Relaxed point defects in FeCo4Ni8 (I4/m)

Each is one defect in a periodic cell, named by the atoms that it adds and removes. Nearby atoms may have rearranged, and its site needn't be the most stable one. Unless it was free, the lattice is the bulk crystal's, which may come from another functional.

One Ni vacancy (Co24Fe6Ni47, net moment 95.7 μB), relaxed in r2SCAN:
77
Lattice="-8.9028 0 -3.504 0 8.9028 -3.504 8.9028 -8.9028 -3.504" pbc="T T T"
Ni 0.331 -1.722 -8.761
Ni -1.719 -0.327 -8.761
Ni 1.729 0.325 -8.757
Ni -0.326 1.719 -8.759
Ni -2.406 3.074 -8.763
Ni 1.376 -6.855 -7.007
Co -0.679 -5.454 -7.008
Ni 2.73 -4.771 -7.008
Co 0.696 -3.446 -7.009
Ni -1.375 -2.056 -7.007
Ni 2.07 -1.392 -7.007
Co -3.445 -0.677 -7.012
Co 5.45 -0.719 -7.008
Fe 0.008 -0.007 -7.008
Co 3.449 0.67 -7.009
Ni -2.053 1.374 -7.008
Ni 1.378 2.053 -7.009
Ni -4.127 2.732 -7.001
Co -0.68 3.447 -7.008
Ni -6.162 4.125 -7
Ni -2.738 4.777 -7.002
Ni -4.777 6.174 -6.991
Ni -6.846 7.528 -7.008
Co 5.123 -7.907 -5.252
Ni 3.08 -6.496 -5.258
Ni 6.493 -5.823 -5.257
Co 1.002 -5.128 -5.258
Fe 4.439 -4.397 -5.308
Co -1.013 -3.779 -5.256
Co 7.896 -3.775 -5.258
Ni 2.394 -3.072 -5.263
Ni -3.081 -2.401 -5.256
Ni 5.833 -2.394 -5.263
Ni 0.323 -1.724 -5.256
Co -5.129 -1.007 -5.256
Co 3.774 -1.04 -5.291
Ni -1.724 -0.326 -5.257
Ni 1.725 0.324 -5.258
Co -3.778 1.004 -5.253
Co 5.122 0.999 -5.262
Ni -0.327 1.722 -5.257
Ni -5.819 2.402 -5.253
Ni 3.08 2.401 -5.258
Ni -2.409 3.082 -5.253
Co -7.898 3.772 -5.254
Co 1.008 3.774 -5.255
Co -0.998 5.129 -5.254
Fe -4.462 4.502 -5.203
Ni -6.505 5.829 -5.249
Ni -3.068 6.505 -5.248
Co -5.126 7.86 -5.22
Ni 6.844 -7.539 -3.506
Ni 4.775 -6.165 -3.515
Ni 2.738 -4.774 -3.513
Ni 6.163 -4.125 -3.512
Co 0.678 -3.453 -3.505
Ni 4.124 -2.725 -3.52
Ni -1.376 -2.054 -3.504
Ni 2.052 -1.375 -3.504
Co -3.447 -0.679 -3.5
Fe -8.899 0 -3.504
Fe 0 0 -3.504
Co -5.449 0.666 -3.493
Co 3.455 0.664 -3.514
Ni -2.056 1.375 -3.502
Ni 1.377 2.052 -3.504
Ni -4.128 2.745 -3.5
Co -0.678 3.451 -3.505
Ni -2.739 4.797 -3.502
Co 0.687 5.451 -3.5
Ni -1.375 6.845 -3.504
Fe 4.451 -4.448 -1.753
Ni 2.404 -3.077 -1.752
Ni 0.328 -1.72 -1.752
Ni -1.72 -0.328 -1.75
Ni 1.727 0.33 -1.753
Ni -0.329 1.722 -1.752
